Relaxed point defects in Lu4Al2C5 (P2/m)

Each is one defect in a periodic cell, named by the atoms that it adds and removes. Nearby atoms may have rearranged, and its site needn't be the most stable one. Unless it was free, the lattice is the bulk crystal's, which may come from another functional.

One interstitial He atom (Al8C20HeLu16), relaxed in r2SCAN with the lattice free:
45
Lattice="0 6.947 0 6.0452 -3.4735 -0.0668 -5.3689 13.8941 -14.94" pbc="T T T"
He 0.678 13.891 -14.999
C -2.95 15.655 -14.69
C -2.95 19.074 -14.69
Lu 1.331 8.723 -13.156
Lu 1.331 12.112 -13.156
Lu -1.789 13.891 -13.189
Lu -1.772 17.365 -13.231
C -0.712 12.158 -11.892
C -0.712 15.624 -11.892
C -3.751 17.365 -11.89
C -3.747 13.891 -11.846
Lu 0.284 10.418 -10.577
Lu 0.292 13.891 -10.601
Lu -2.704 12.149 -10.54
Lu -2.704 15.634 -10.54
C 1.326 8.681 -8.781
C -1.706 10.418 -8.77
C 1.326 12.154 -8.781
C -1.706 13.891 -8.766
Al 2.332 6.944 -8.346
Al -0.681 8.677 -8.319
Al 2.337 10.418 -8.349
Al -0.681 12.159 -8.319
Al 1.342 5.203 -6.653
Al 1.342 8.685 -6.653
Al -1.676 6.944 -6.622
Al -1.671 10.418 -6.625
C 2.368 3.471 -6.206
C -0.665 5.208 -6.191
C 2.367 6.944 -6.202
C -0.665 8.681 -6.191
Lu 3.365 1.728 -4.431
Lu 0.369 3.471 -4.371
Lu 3.365 5.213 -4.431
Lu 0.377 6.944 -4.395
C 4.412 -0.003 -3.082
C 1.374 1.738 -3.079
C 4.408 3.471 -3.126
C 1.374 5.204 -3.079
Lu 5.376 1.776 -1.883
Lu 5.376 5.165 -1.883
Lu 2.45 3.471 -1.782
Lu 2.435 -0.003 -1.74
C 3.614 -1.712 -0.281
C 3.614 1.706 -0.281
